Relaxed structures from a DFT study of gaseous TiCpBr; name: bromo(cyclopentadienyl)titanium

They can include metastable forms and fragments. An ion may have rearranged or come apart. Learned potentials proposed many of the starting structures.

The neutral form of TiCpBr (1 Br, 5 C, 5 H and 1 Ti atoms, triplet), relaxed in ωB97X-D3(BJ):
12
pbc="F F F"
Ti 0.976 0.413 -1.027
C 0.503 -0.009 1.206
C -0.422 0.979 0.787
C -1.253 0.41 -0.202
C -0.849 -0.929 -0.401
C 0.238 -1.193 0.47
H 1.262 0.113 1.965
H -0.478 1.994 1.154
H -2.049 0.917 -0.731
H -1.292 -1.629 -1.095
H 0.757 -2.135 0.57
Br 2.607 1.071 -2.695

The cation of TiCpBr (1 Br, 5 C, 5 H and 1 Ti atoms, charge +1, doublet), relaxed in ωB97X-D3(BJ):
12
pbc="F F F"
Ti 0.921 0.4 -1.006
C 0.528 0.001 1.177
C -0.403 0.991 0.759
C -1.258 0.406 -0.208
C -0.86 -0.939 -0.394
C 0.244 -1.194 0.461
H 1.313 0.134 1.91
H -0.444 2.014 1.108
H -2.057 0.91 -0.736
H -1.305 -1.643 -1.085
H 0.778 -2.132 0.547
Br 2.545 1.052 -2.534

The anion of TiCpBr (1 Br, 5 C, 5 H and 1 Ti atoms, charge -1, quartet), relaxed in ωB97X-D3(BJ):
12
pbc="F F F"
Ti 0.963 0.416 -1.03
C 0.497 -0.025 1.229
C -0.404 0.983 0.793
C -1.237 0.422 -0.211
C -0.851 -0.932 -0.397
C 0.22 -1.208 0.493
H 1.253 0.086 1.993
H -0.453 1.996 1.168
H -2.032 0.934 -0.736
H -1.301 -1.632 -1.087
H 0.73 -2.156 0.599
Br 2.615 1.117 -2.814
